Relaxed point defects in CdGaSbTe (I212121)

Each is one defect in a periodic cell, named by the atoms that it adds and removes. Nearby atoms may have rearranged, and its site needn't be the most stable one. Unless it was free, the lattice is the bulk crystal's, which may come from another functional.

One interstitial Sb atom (Cd12Ga12Sb13Te12, charge +1), relaxed in r2SCAN+rVV10:
49
Lattice="-3.1965 -9.6258 -6.1409 3.1965 -9.6258 6.1409 -12.786 0 0" pbc="T T T"
Cd -3.085 -8.025 -4.753
Ga -12.705 -11.359 -4.559
Cd -9.501 -8.046 -4.619
Ga -6.425 -11.264 -4.536
Sb -11.183 -12.926 -3.156
Sb -14.153 -9.605 -3.229
Sb -4.742 -6.497 -3.154
Sb -11.274 -6.446 -3.213
Sb -4.743 -12.731 -3.143
Sb -7.856 -9.651 -3.088
Sb -3.805 -10.322 -1.925
Ga -12.611 -14.591 -1.76
Ga -6.208 -8.126 -1.761
Cd -9.703 -4.707 -1.776
Ga -12.722 -8.005 -1.693
Cd -3.113 -4.832 -1.687
Ga -6.214 -14.246 -1.565
Cd -9.592 -11.24 -1.646
Te -1.518 -13.204 -0.284
Te -8.058 -6.466 -0.286
Te -11.185 -2.905 -0.155
Te -11.012 -15.9 -0.113
Te -4.71 -15.896 -0.091
Te -11.17 -9.446 -0.059
Te -4.731 -3.072 -0.084
Te -7.921 -0.238 -0.059
Te -7.937 -12.946 0.01
Te -1.5 -6.56 -0.048
Te -1.672 -0.166 -0.03
Cd -3.557 -11.117 0.743
Te -5.428 -8.705 0.719
Cd 0.004 -11.421 1.351
Ga -9.492 -7.948 1.444
Cd -6.367 -4.914 1.43
Ga -2.973 -14.579 1.486
Cd 0.194 -4.749 1.525
Ga -9.562 -14.43 1.575
Ga -3.079 -7.834 1.695
Cd -6.547 -11.277 1.811
Sb -4.488 -12.895 2.917
Sb -1.669 -9.719 2.883
Sb -11.045 -12.818 2.98
Sb -10.992 -6.459 2.952
Sb -8.137 -9.468 3.13
Sb -4.493 -6.169 3.099
Ga -9.692 -11.104 4.412
Cd 0.054 -8.06 4.363
Cd -6.135 -7.979 4.43
Ga -3.11 -11.252 4.46

One interstitial Sb atom (Cd12Ga12Sb13Te12, charge +3), relaxed in r2SCAN+rVV10:
49
Lattice="-3.1965 -9.6258 -6.1409 3.1965 -9.6258 6.1409 -12.786 0 0" pbc="T T T"
Ga -12.574 -11.086 -4.674
Ga -6.348 -11.127 -4.549
Cd -3.248 -8.073 -4.49
Cd -9.493 -8.039 -4.478
Sb -4.883 -12.853 -3.121
Sb -11.317 -12.84 -3.067
Sb -14.221 -9.693 -3.077
Sb -11.295 -6.487 -3.071
Sb -4.905 -6.394 -3.072
Sb -1.779 -12.766 -2.983
Sb -7.848 -9.676 -3
Ga -6.458 -7.935 -1.659
Ga -6.366 -14.441 -1.557
Cd -9.605 -11.255 -1.55
Ga -12.722 -8.085 -1.6
Cd -9.61 -4.837 -1.64
Cd -3.269 -4.723 -1.617
Ga -12.623 -14.6 -1.479
Cd -3.615 -10.913 -1.441
Te -1.732 -6.712 -0.154
Te -4.785 -15.848 0.03
Te -7.977 -13.011 0.022
Te -1.577 -13.01 0.01
Te -11.097 -9.384 0.029
Te -8.003 -6.516 -0.004
Te -4.78 -2.962 0.037
Te -11.126 -2.948 -0.035
Te -1.61 -0.103 -0.037
Te -11.076 -15.944 0.146
Te -4.993 -9.234 0.181
Cd -0.127 -5.088 1.371
Cd 0.128 -11.19 1.564
Ga -9.498 -7.966 1.646
Cd -6.364 -4.797 1.564
Ga -9.523 -14.421 1.711
Ga -3.237 -14.445 1.666
Cd -6.455 -11.246 1.674
Ga -3.167 -7.986 1.715
Sb -1.665 -9.662 2.99
Sb -11.055 -12.838 3.092
Sb -4.683 -12.821 3.084
Sb -8.093 -9.583 3.139
Sb -11.049 -6.407 3.106
Sb -4.634 -6.332 3.07
Ga -3.128 -11.238 4.448
Ga -9.634 -11.17 4.498
Cd -6.337 -7.957 4.508
Cd -0.092 -7.995 4.514
Te -4.632 -9.695 6.039

One interstitial Sb atom (Cd12Ga12Sb13Te12, charge -1), relaxed in r2SCAN+rVV10:
49
Lattice="-3.1965 -9.6258 -6.1409 3.1965 -9.6258 6.1409 -12.786 0 0" pbc="T T T"
Ga -12.726 -11.263 -4.478
Ga -6.515 -11.28 -4.533
Cd -9.621 -7.919 -4.496
Cd -3.398 -8.285 -4.314
Sb -4.902 -12.767 -3.136
Sb -7.891 -9.579 -3.107
Sb -4.93 -6.383 -3.053
Sb -11.307 -12.878 -3
Sb -14.22 -9.74 -2.976
Sb -11.173 -6.249 -2.935
Ga -13.186 -14.232 -1.833
Ga -6.319 -14.387 -1.681
Ga -12.683 -8.008 -1.691
Cd -3.062 -4.818 -1.745
Cd -9.578 -11.194 -1.625
Ga -6.406 -7.985 -1.646
Cd -3.28 -11.202 -1.529
Cd -9.403 -4.732 -1.495
Te -12.562 -16.44 -0.721
Te -7.813 -12.846 -0.073
Te -1.641 -6.686 -0.119
Te -11.141 -2.931 -0.06
Te -4.779 -15.811 -0.009
Te -11.149 -9.437 0.012
Te -4.795 -9.344 0.011
Te -4.756 -3.201 -0.013
Te -1.752 -0.282 -0.031
Te -1.679 -12.886 0.069
Te -7.964 -6.624 0.051
Te -7.783 -0.342 0.073
Sb -10.303 -16.506 0.921
Cd -0.225 -4.645 1.244
Ga -3.208 -14.416 1.639
Ga -9.365 -14.244 1.571
Cd 0.033 -11.171 1.65
Cd -6.374 -11.096 1.656
Ga -3.168 -7.999 1.668
Ga -9.631 -7.942 1.692
Cd -6.413 -4.88 1.681
Sb -11.337 -6.226 2.72
Sb -10.95 -12.768 3.01
Sb -4.642 -12.766 3.054
Sb -1.676 -9.59 3.126
Sb -8.039 -9.477 3.141
Sb -4.63 -6.413 3.12
Ga -3.059 -11.314 4.523
Ga -9.562 -11.122 4.474
Cd 0.073 -7.891 4.48
Cd -6.154 -8.066 4.723

One interstitial Sb atom (Cd12Ga12Sb13Te12, charge -3), loosely relaxed in r2SCAN+rVV10:
49
Lattice="-3.1965 -9.6258 -6.1409 3.1965 -9.6258 6.1409 -12.786 0 0" pbc="T T T"
Ga -6.39 -10.748 -5.037
Ga -12.594 -11.248 -4.641
Cd -3.195 -7.94 -4.464
Cd -9.612 -7.963 -4.443
Sb -14.3 -9.83 -3.241
Sb -11.225 -12.845 -3.071
Sb -7.872 -9.647 -3.141
Sb -11.438 -6.501 -2.986
Sb -4.829 -6.354 -2.873
Sb -5.478 -12.315 -2.323
Cd -9.258 -5.216 -1.792
Ga -12.69 -14.531 -1.686
Cd -2.923 -11.653 -1.695
Ga -12.818 -8.313 -1.674
Ga -6.303 -8.152 -1.677
Cd -9.439 -11.343 -1.589
Ga -6.463 -14.5 -1.449
Cd -3.19 -4.719 -1.287
Ga -12.958 -1.619 -0.76
Te -10.424 -2.975 -0.481
Te -1.824 -18.586 -0.255
Te -5.111 -2.758 -0.151
Te -4.718 -9.591 -0.085
Te -11.114 -15.915 -0.025
Te -11.105 -9.588 -0.003
Te -7.842 -6.794 0.047
Te -1.442 -6.819 -0.041
Te -4.809 -15.83 0.107
Te -1.329 -13.126 0.085
Te -8.133 -13.129 0.202
Cd -12.093 -4.515 1.122
Sb -1.825 -3.389 1.154
Ga -3.232 -8.039 1.47
Cd -6.341 -4.749 1.506
Cd -6.563 -11.109 1.607
Ga -3.046 -14.441 1.659
Ga -9.566 -8.122 1.696
Ga -9.792 -14.428 1.834
Cd 0.141 -11.253 1.822
Sb -4.739 -12.868 2.836
Sb -1.847 -9.66 2.946
Sb -11.073 -6.308 2.889
Sb -4.595 -6.351 2.955
Sb -8.328 -9.766 3.268
Sb -11.005 -12.781 3.408
Cd -0.397 -7.639 4.126
Cd -6.446 -8 4.21
Ga -3.487 -11.142 4.367
Te -4.804 -9.559 6.069

One interstitial Sb atom (Cd12Ga12Sb13Te12, charge +2, atomic moments summing to 0.5 μB), loosely relaxed in r2SCAN+rVV10:
49
Lattice="-3.1965 -9.6258 -6.1409 3.1965 -9.6258 6.1409 -12.786 0 0" pbc="T T T"
Cd -3.083 -8.068 -4.723
Ga -12.689 -11.374 -4.59
Ga -6.405 -11.306 -4.565
Cd -9.477 -8.087 -4.615
Sb -11.167 -12.907 -3.155
Sb -4.746 -12.809 -3.169
Sb -14.116 -9.636 -3.2
Sb -11.263 -6.481 -3.215
Sb -4.735 -6.485 -3.156
Sb -7.817 -9.685 -3.085
Sb -3.86 -10.304 -2.118
Ga -12.638 -14.538 -1.786
Ga -6.324 -8.003 -1.774
Cd -9.694 -4.706 -1.814
Ga -12.725 -7.988 -1.662
Cd -3.135 -4.805 -1.671
Cd -9.586 -11.223 -1.638
Ga -6.243 -14.274 -1.542
Te -1.564 -13.126 -0.244
Te -8.077 -6.468 -0.246
Te -11.171 -2.918 -0.168
Te -11.086 -15.854 -0.083
Te -4.716 -15.89 -0.066
Te -11.17 -9.44 -0.051
Te -4.77 -3.064 -0.084
Te -7.947 -0.209 -0.06
Te -7.962 -12.958 0.006
Te -1.509 -6.536 -0.046
Te -1.67 -0.172 -0.042
Te -5.326 -8.787 0.597
Cd -3.482 -11.075 0.712
Cd 0.054 -11.399 1.393
Cd -6.361 -4.923 1.445
Ga -2.982 -14.561 1.504
Ga -9.487 -7.989 1.474
Cd 0.245 -4.782 1.489
Ga -9.556 -14.447 1.597
Ga -3.045 -7.813 1.719
Cd -6.529 -11.314 1.785
Sb -4.485 -12.887 2.928
Sb -1.662 -9.712 2.901
Sb -11.026 -12.832 3.008
Sb -10.982 -6.471 2.973
Sb -8.102 -9.505 3.117
Sb -4.517 -6.196 3.116
Ga -9.676 -11.107 4.421
Cd 0.042 -8.033 4.396
Ga -3.136 -11.224 4.468
Cd -6.21 -7.95 4.465

One interstitial Sb atom (Cd12Ga12Sb13Te12, charge -2, atomic moments summing to 0.5 μB), loosely relaxed in r2SCAN+rVV10:
49
Lattice="-3.1965 -9.6258 -6.1409 3.1965 -9.6258 6.1409 -12.786 0 0" pbc="T T T"
Ga -6.406 -11.091 -4.939
Ga -12.675 -11.155 -4.593
Cd -9.522 -8.071 -4.449
Cd -3.278 -8.035 -4.43
Sb -11.283 -12.841 -3.123
Sb -14.281 -9.739 -3.12
Sb -7.758 -9.709 -3.1
Sb -11.387 -6.55 -3.086
Sb -4.808 -6.312 -2.898
Cd -9.552 -4.876 -1.862
Sb -5.527 -12.146 -1.75
Ga -12.701 -14.519 -1.679
Ga -6.305 -8.042 -1.653
Cd -2.924 -11.511 -1.582
Cd -9.424 -11.409 -1.638
Ga -12.701 -8.272 -1.631
Ga -6.391 -14.513 -1.26
Cd -3.19 -4.795 -1.103
Te -10.905 -2.805 -0.322
Te -5.148 -2.802 -0.236
Te -7.96 -6.543 -0.109
Te -11.256 -16.053 -0.044
Te -11.034 -9.6 -0.014
Te -4.548 -9.217 -0.028
Te -1.213 -6.67 -0.03
Te -4.626 -15.992 0.119
Te -1.367 -13.141 0.09
Te -8.341 -13.289 0.24
Cd -6.419 -11.214 1.057
Cd 0.36 -4.374 1.429
Ga -9.569 -7.944 1.533
Cd -6.331 -4.761 1.531
Ga -3.048 -7.772 1.557
Ga -3.104 -14.422 1.707
Cd 0.072 -11.208 1.713
Sb -2.281 -3.812 1.746
Ga -9.911 -14.619 1.806
Sb -4.811 -12.756 2.773
Sb -8.009 -9.625 2.776
Sb -11.08 -6.292 2.91
Sb -1.797 -9.581 2.958
Sb -4.556 -6.268 3.076
Sb 1.584 -12.907 3.297
Ga -9.522 -11.152 4.284
Ga -3.473 -11.099 4.282
Cd -6.365 -7.983 4.307
Cd -0.029 -7.949 4.309
Te 1.706 -9.612 5.904
Te -4.809 -9.616 6.072

One interstitial Ga atom (Cd12Ga13Sb12Te12, charge +3), relaxed in r2SCAN+rVV10:
49
Lattice="-3.1965 -9.6258 -6.1409 3.1965 -9.6258 6.1409 -12.786 0 0" pbc="T T T"
Cd -9.52 -7.863 -4.604
Ga -12.948 -11.299 -4.528
Ga -6.203 -11.175 -4.51
Cd -3.125 -8.038 -4.532
Ga -9.628 -11.195 -4.351
Sb -11.39 -12.95 -3.163
Sb -4.872 -12.844 -3.052
Sb -7.785 -9.554 -3.148
Sb -4.958 -6.487 -3.121
Sb -11.314 -6.415 -3.106
Sb -14.264 -9.645 -3.027
Ga -6.423 -14.38 -1.654
Ga -12.757 -8.026 -1.662
Cd -3.177 -4.993 -1.662
Cd -3.196 -11.243 -1.572
Cd -9.64 -4.812 -1.615
Ga -12.879 -14.517 -1.516
Cd -9.604 -11.248 -1.524
Ga -6.365 -7.948 -1.498
Te -4.764 -15.774 -0.078
Te -11.18 -15.813 0.045
Te -8.013 -12.992 0.002
Te -1.6 -13.001 0.039
Te -11.153 -9.423 -0.024
Te -4.777 -9.427 0.014
Te -8.056 -6.606 -0.009
Te -1.571 -6.635 0
Te -11.267 -3.058 -0.037
Te -7.995 -0.248 -0.01
Te -1.546 -0.109 -0.031
Te -4.818 -2.922 0.058
Ga -3.21 -14.439 1.634
Cd -6.347 -11.244 1.573
Cd 0.046 -11.226 1.571
Ga -3.163 -8.03 1.636
Cd -6.382 -4.992 1.607
Cd -0.024 -4.838 1.594
Ga -9.614 -14.387 1.685
Ga -9.546 -8.066 1.677
Sb -1.659 -9.615 3.028
Sb -11.055 -6.418 3.02
Sb -4.696 -12.881 3.071
Sb -11.136 -12.83 3.134
Sb -8.079 -9.701 3.076
Sb -4.622 -6.455 3.109
Ga -3.189 -11.219 4.353
Ga -9.622 -11.222 4.51
Cd 0.006 -7.989 4.519
Cd -6.516 -7.913 4.464

One interstitial Ga atom (Cd12Ga13Sb12Te12, charge +2, atomic moments summing to 0.6 μB), relaxed in r2SCAN+rVV10:
49
Lattice="-3.1965 -9.6258 -6.1409 3.1965 -9.6258 6.1409 -12.786 0 0" pbc="T T T"
Cd -9.546 -7.934 -4.582
Ga -12.885 -11.258 -4.51
Ga -6.275 -11.198 -4.507
Cd -3.152 -8.04 -4.533
Ga -9.613 -11.22 -4.427
Sb -11.37 -12.9 -3.066
Sb -4.888 -12.845 -3.061
Sb -7.819 -9.591 -3.064
Sb -4.929 -6.451 -3.118
Sb -11.312 -6.433 -3.092
Sb -14.275 -9.64 -3.033
Ga -12.765 -8.038 -1.652
Cd -3.129 -4.951 -1.678
Ga -12.89 -14.52 -1.557
Ga -6.404 -14.407 -1.645
Cd -3.206 -11.242 -1.581
Cd -9.632 -4.828 -1.606
Cd -9.599 -11.254 -1.486
Ga -6.35 -7.944 -1.542
Te -4.743 -2.993 -0.059
Te -8.041 -0.19 -0.079
Te -11.196 -15.818 0.036
Te -4.773 -15.814 -0.041
Te -7.981 -13.019 0.019
Te -1.605 -13.005 0.029
Te -11.171 -9.424 0.003
Te -4.779 -9.421 0.011
Te -8.031 -6.595 0.007
Te -1.565 -6.629 0
Te -11.224 -3.04 -0.015
Te -1.566 -0.14 -0.018
Ga -3.206 -14.436 1.638
Cd -6.359 -11.224 1.591
Cd 0.034 -11.234 1.587
Ga -3.174 -8.015 1.633
Cd -6.383 -4.895 1.599
Cd -0.014 -4.823 1.593
Ga -9.591 -14.411 1.67
Ga -9.568 -8.045 1.671
Sb -1.686 -9.623 3.026
Sb -11.094 -6.441 3.037
Sb -4.71 -12.879 3.065
Sb -11.083 -12.824 3.098
Sb -8.094 -9.667 3.071
Sb -4.64 -6.421 3.079
Ga -3.199 -11.232 4.367
Ga -9.598 -11.224 4.515
Cd -0.015 -8.024 4.534
Cd -6.505 -7.903 4.456

Cd in place of one Te atom (Cd13Ga12Sb12Te11, charge -2), relaxed in r2SCAN+rVV10:
48
Lattice="-3.1965 -9.6258 -6.1409 3.1965 -9.6258 6.1409 -12.786 0 0" pbc="T T T"
Cd -2.675 -8.188 -5.025
Ga -6.42 -11.252 -4.528
Ga -12.691 -11.181 -4.483
Cd -9.591 -7.945 -4.485
Sb -4.657 -6.565 -3.401
Sb -11.341 -12.862 -3.084
Sb -4.957 -12.903 -3.124
Sb -7.874 -9.624 -3.08
Sb -14.265 -9.69 -3.013
Sb -11.279 -6.344 -2.955
Ga -6.251 -7.994 -1.805
Cd -3.225 -4.866 -1.729
Ga -12.813 -14.481 -1.603
Ga -6.498 -14.451 -1.645
Cd -9.613 -11.258 -1.624
Cd -3.308 -11.256 -1.618
Ga -12.818 -8.002 -1.629
Cd -9.558 -4.795 -1.468
Te -4.792 -15.792 -0.003
Cd -11.19 -15.496 0.002
Te -7.933 -12.933 0.031
Te -1.651 -12.931 -0.04
Te -11.185 -9.411 -0.005
Te -4.79 -9.383 -0.007
Te -7.858 -6.63 -0.043
Te -1.726 -6.629 0.027
Te -4.792 -3.102 -0.005
Te -11.185 -2.895 -0.004
Te -7.93 -0.133 -0.021
Te -1.655 -0.131 0.01
Cd -0.026 -4.797 1.451
Ga -9.556 -14.482 1.595
Ga -3.087 -14.447 1.636
Cd 0.029 -11.255 1.617
Cd -6.279 -11.245 1.605
Ga -9.554 -7.999 1.619
Cd -6.358 -4.873 1.714
Ga -3.328 -7.996 1.792
Sb -11.091 -6.339 2.945
Sb -8.103 -9.68 3.005
Sb -11.024 -12.857 3.074
Sb -4.63 -12.896 3.111
Sb -1.708 -9.623 3.073
Sb -4.926 -6.569 3.389
Ga -3.163 -11.252 4.52
Ga -9.675 -11.176 4.475
Cd 0.006 -7.938 4.475
Cd -6.909 -8.18 5.021

Cd in place of one Sb atom (Cd13Ga12Sb11Te12, charge -3), relaxed in r2SCAN+rVV10:
48
Lattice="-3.1965 -9.6258 -6.1409 3.1965 -9.6258 6.1409 -12.786 0 0" pbc="T T T"
Te -4.698 -9.801 -6.011
Cd -9.575 -8.017 -4.557
Ga -6.394 -11.232 -4.509
Ga -12.912 -11.02 -4.521
Cd -2.65 -8.519 -3.993
Sb -11.31 -12.846 -3.249
Sb -4.766 -6.643 -3.155
Sb -4.977 -12.883 -3.054
Sb -7.874 -9.627 -3.05
Sb -11.249 -6.333 -3.108
Cd -13.903 -10.189 -2.339
Ga -13.126 -7.827 -1.994
Cd -9.754 -11.172 -1.688
Cd -3.246 -4.848 -1.678
Ga -6.454 -14.466 -1.624
Ga -12.663 -14.401 -1.631
Cd -3.459 -11.115 -1.601
Ga -6.377 -7.998 -1.623
Cd -9.536 -4.802 -1.565
Te -8.019 -12.916 -0.061
Te -11.262 -9.25 -0.136
Te -7.892 -0.203 -0.065
Te -4.767 -15.846 -0.013
Te -1.677 -13.065 -0.029
Te -7.977 -6.626 0.033
Te -11.2 -3.054 -0.009
Te -4.769 -2.997 -0.046
Te -11.242 -15.849 0.14
Te -1.606 -6.446 0.067
Te -4.9 -9.376 0.166
Cd 0.058 -11.22 1.366
Ga -9.53 -14.38 1.598
Ga -9.584 -8.16 1.631
Cd -6.316 -4.853 1.616
Ga -3.057 -14.553 1.693
Cd -6.398 -11.317 1.73
Ga -3.128 -7.977 1.672
Cd 0.104 -4.815 1.743
Sb -11.114 -12.824 2.999
Sb -1.572 -9.625 2.984
Sb -4.575 -12.898 3.085
Sb -10.939 -6.465 3.133
Sb -4.713 -6.503 3.14
Sb -8.107 -9.688 3.178
Ga -3.111 -11.182 4.406
Ga -9.667 -11.284 4.539
Cd 0.099 -8.06 4.584
Cd -6.475 -8.019 4.675

Cd in place of one Ga atom (Cd13Ga11Sb12Te12, charge -1), relaxed in r2SCAN+rVV10:
48
Lattice="-3.1965 -9.6258 -6.1409 3.1965 -9.6258 6.1409 -12.786 0 0" pbc="T T T"
Cd -9.558 -8.042 -4.666
Ga -6.387 -11.262 -4.486
Ga -12.784 -11.199 -4.499
Cd -3.205 -8.019 -4.483
Sb -11.223 -6.441 -3.152
Sb -4.9 -12.886 -3.101
Sb -11.338 -12.817 -3.06
Sb -7.92 -9.645 -3.131
Sb -4.951 -6.419 -3.06
Sb -14.255 -9.617 -3.047
Ga -6.449 -8.059 -1.681
Ga -12.736 -7.975 -1.692
Ga -12.819 -14.412 -1.626
Ga -6.451 -14.395 -1.638
Cd -9.618 -11.213 -1.601
Cd -3.227 -11.248 -1.642
Cd -9.577 -4.831 -1.611
Cd -3.19 -4.813 -1.637
Te -4.901 -9.513 -0.106
Te -1.494 -6.526 -0.115
Te -4.781 -15.813 -0.047
Te -8 -12.957 0.028
Te -1.615 -12.992 0.015
Te -11.185 -9.395 0.001
Te -7.986 -6.609 0.009
Te -4.789 -3.084 0.046
Te -11.16 -3.002 -0.01
Te -8 -0.213 -0.043
Te -1.566 -0.208 0.047
Te -11.243 -15.801 0.064
Ga -9.55 -14.43 1.65
Ga -3.218 -14.432 1.642
Cd -6.388 -11.205 1.633
Cd 0.042 -11.237 1.615
Cd -3.188 -8.033 1.607
Cd 0.038 -4.828 1.556
Ga -9.583 -8.004 1.659
Cd -6.416 -4.83 1.684
Sb -11.038 -12.838 3.065
Sb -4.673 -12.826 3.089
Sb -1.644 -9.7 3.131
Sb -8.103 -9.6 3.103
Sb -11.08 -6.422 3.097
Sb -4.733 -6.391 3.165
Ga -3.123 -11.279 4.519
Ga -9.583 -11.223 4.503
Cd 0.024 -8.071 4.564
Cd -6.448 -7.961 4.606

Te in place of one Sb atom (Cd24Ga24Sb23Te25, charge +1), relaxed in r2SCAN+rVV10:
96
Lattice="-9.5895 -9.6258 -6.1409 9.5895 -9.6258 -6.1409 6.393 -6.4172 12.2819" pbc="T T T"
Cd -0.077 -17.597 -10.723
Te 1.757 -19.25 -9.208
Sb -1.721 -16.03 -9.17
Ga 3.255 -17.567 -7.713
Cd 0.002 -14.398 -7.746
Te 4.788 -19.082 -6.128
Te 1.58 -16.225 -6.128
Te -1.604 -12.641 -6.132
Te 4.794 -12.642 -6.149
Te -4.801 -9.801 -6.145
Te 1.599 -9.812 -6.144
Te 7.993 -9.823 -6.142
Ga -6.335 -11.312 -4.559
Cd 3.187 -20.864 -4.496
Ga -0.005 -17.662 -4.471
Ga 6.397 -17.642 -4.482
Cd -3.198 -14.436 -4.544
Cd 3.21 -14.425 -4.525
Ga 0.014 -11.234 -4.506
Ga 6.375 -11.227 -4.498
Cd -3.156 -8.031 -4.541
Cd 3.189 -8.02 -4.539
Sb 4.917 -22.474 -3.068
Sb -1.488 -16.037 -3.07
Sb 4.917 -16.032 -3.064
Sb 7.873 -12.85 -3.107
Sb 1.486 -12.835 -3.072
Sb -1.457 -9.627 -3.075
Sb 4.894 -9.629 -3.072
Sb -4.898 -6.414 -3.106
Sb 1.488 -6.414 -3.067
Sb 1.487 -19.248 -3.044
Sb -4.898 -12.84 -3.027
Ga 0.009 -14.44 -1.651
Ga 6.383 -20.862 -1.642
Cd 3.205 -17.633 -1.594
Ga 6.403 -14.434 -1.632
Cd 9.51 -11.281 -1.554
Cd -3.157 -11.216 -1.603
Cd 3.191 -11.237 -1.6
Ga 0.016 -8.022 -1.646
Ga 6.371 -8.031 -1.645
Cd -3.196 -4.814 -1.596
Cd 3.211 -4.823 -1.614
Te 8.002 -22.288 0.005
Te 4.798 -19.439 0.003
Te 1.601 -15.851 -0.001
Te 7.992 -15.857 0.007
Te -1.589 -13.025 -0.002
Te 4.796 -13.023 -0.002
Te 11.19 -13.013 0.002
Te 1.601 -9.444 0.001
Te 7.99 -9.434 0.003
Te -1.605 -6.62 -0.008
Te 4.791 -6.611 0.009
Te 1.581 -3.028 -0.004
Ga 3.204 -20.862 1.631
Ga 9.58 -20.835 1.638
Cd 0.013 -17.657 1.586
Cd 6.381 -17.636 1.611
Ga -3.194 -14.442 1.63
Ga 3.202 -14.442 1.636
Cd 0.007 -11.229 1.603
Cd 6.39 -11.243 1.609
Ga 3.201 -8.041 1.641
Cd 0.002 -4.854 1.603
Ga 9.581 -14.437 1.651
Sb -1.703 -16.048 3.048
Sb 1.719 -19.26 3.061
Sb 8.11 -19.23 3.069
Sb 4.676 -16.034 3.081
Sb 11.083 -16.036 3.067
Sb 1.729 -12.828 3.058
Sb 8.107 -12.832 3.077
Sb -1.716 -9.639 3.073
Sb 4.691 -9.629 3.07
Sb 1.715 -6.439 3.069
Ga 3.201 -17.66 4.484
Ga 9.596 -17.629 4.492
Cd 0.002 -14.428 4.495
Cd 6.398 -14.438 4.537
Cd 12.778 -14.429 4.54
Ga 3.208 -11.232 4.49
Ga 9.588 -11.235 4.506
Cd -0.014 -8.023 4.536
Cd 6.396 -8.026 4.537
Ga 3.178 -4.833 4.502
Te 11.186 -12.653 6.149
Te 4.803 -12.646 6.141
Te 1.596 -9.818 6.131
Te 7.988 -9.819 6.142
Te 4.79 -6.235 6.139
Cd 3.191 -8.026 7.744
Ga 6.399 -11.234 7.783
Sb 4.907 -9.633 9.207
Ga 6.392 -8.012 10.609

Ga in place of one Cd atom (Cd23Ga25Sb24Te24, charge +1), relaxed in r2SCAN+rVV10:
96
Lattice="-9.5895 -9.6258 -6.1409 9.5895 -9.6258 -6.1409 6.393 -6.4172 12.2819" pbc="T T T"
Ga 0.005 -17.646 -10.623
Sb 1.659 -19.196 -9.242
Sb -1.651 -16.096 -9.24
Ga 3.17 -17.589 -7.776
Cd 0.034 -14.439 -7.742
Te 4.753 -19.064 -6.164
Te -1.602 -12.669 -6.153
Te -4.788 -9.817 -6.152
Te 1.597 -16.209 -6.104
Te 4.837 -12.594 -6.145
Te 1.589 -9.813 -6.139
Te 8.091 -9.708 -6.056
Cd 3.181 -20.85 -4.542
Ga 6.374 -17.674 -4.492
Ga -0.017 -17.633 -4.468
Cd -3.228 -14.409 -4.527
Cd 3.234 -14.4 -4.527
Ga -6.425 -11.206 -4.548
Ga -0.003 -11.245 -4.506
Ga 6.418 -11.205 -4.459
Cd -3.19 -8.023 -4.54
Cd 3.181 -8.013 -4.536
Sb 4.905 -22.469 -3.098
Sb 1.476 -19.248 -3.063
Sb -1.513 -16.022 -3.063
Sb 4.915 -16.042 -3.07
Sb -4.959 -12.789 -3.069
Sb 1.484 -12.834 -3.072
Sb 7.884 -12.849 -3.071
Sb -1.484 -9.634 -3.081
Sb 4.893 -9.622 -3.068
Sb -4.894 -6.415 -3.06
Sb 1.474 -6.413 -3.062
Ga 6.36 -20.881 -1.641
Cd 3.181 -17.628 -1.613
Ga -0.003 -14.436 -1.648
Ga 6.386 -14.439 -1.63
Cd -3.205 -11.221 -1.614
Cd 3.186 -11.236 -1.594
Cd 9.546 -11.212 -1.605
Ga 6.409 -8.069 -1.641
Ga -0.002 -8.032 -1.648
Cd -3.182 -4.806 -1.586
Cd 3.209 -4.827 -1.617
Te 4.802 -19.426 -0.011
Te 1.589 -15.852 0.005
Te 8.007 -15.845 0.003
Te -1.606 -13.016 -0.013
Te 4.777 -13.027 0.011
Te 11.176 -12.997 -0.021
Te 1.599 -9.44 0.002
Te 7.985 -9.447 0.032
Te -1.609 -6.633 0.007
Te 4.824 -6.609 -0.017
Te 1.594 -3.028 -0.016
Te 7.894 -22.375 0.089
Ga 3.237 -20.885 1.589
Cd 0.036 -17.682 1.603
Cd 6.392 -17.62 1.603
Ga -3.189 -14.447 1.624
Ga 9.602 -14.42 1.646
Cd -0.005 -11.233 1.598
Cd 6.371 -11.247 1.629
Ga 3.21 -8.032 1.633
Cd 0.002 -4.832 1.597
Ga 9.566 -20.874 1.691
Ga 3.17 -14.438 1.658
Sb -1.68 -16.043 3.045
Sb 1.762 -19.302 3.066
Sb 8.101 -19.226 3.076
Sb 4.675 -16.029 3.076
Sb 11.091 -16.034 3.074
Sb 1.693 -12.823 3.091
Sb 8.104 -12.838 3.08
Sb -1.718 -9.653 3.089
Sb 4.672 -9.629 3.088
Sb 1.721 -6.426 3.058
Ga 3.209 -17.658 4.482
Ga 9.596 -17.622 4.502
Cd 12.801 -14.428 4.542
Ga 3.18 -11.226 4.514
Ga 9.576 -11.223 4.498
Cd -0.005 -8.02 4.528
Cd 6.383 -8.019 4.543
Ga 3.181 -4.808 4.488
Cd -0.009 -14.44 4.551
Cd 6.381 -14.426 4.552
Te 11.186 -12.654 6.136
Te 1.545 -9.844 6.147
Te 4.777 -6.224 6.138
Te 4.79 -12.624 6.162
Te 7.986 -9.809 6.15
Cd 3.178 -8.033 7.734
Ga 6.392 -11.205 7.807
Sb 4.902 -9.59 9.238
Ga 6.427 -7.986 10.637
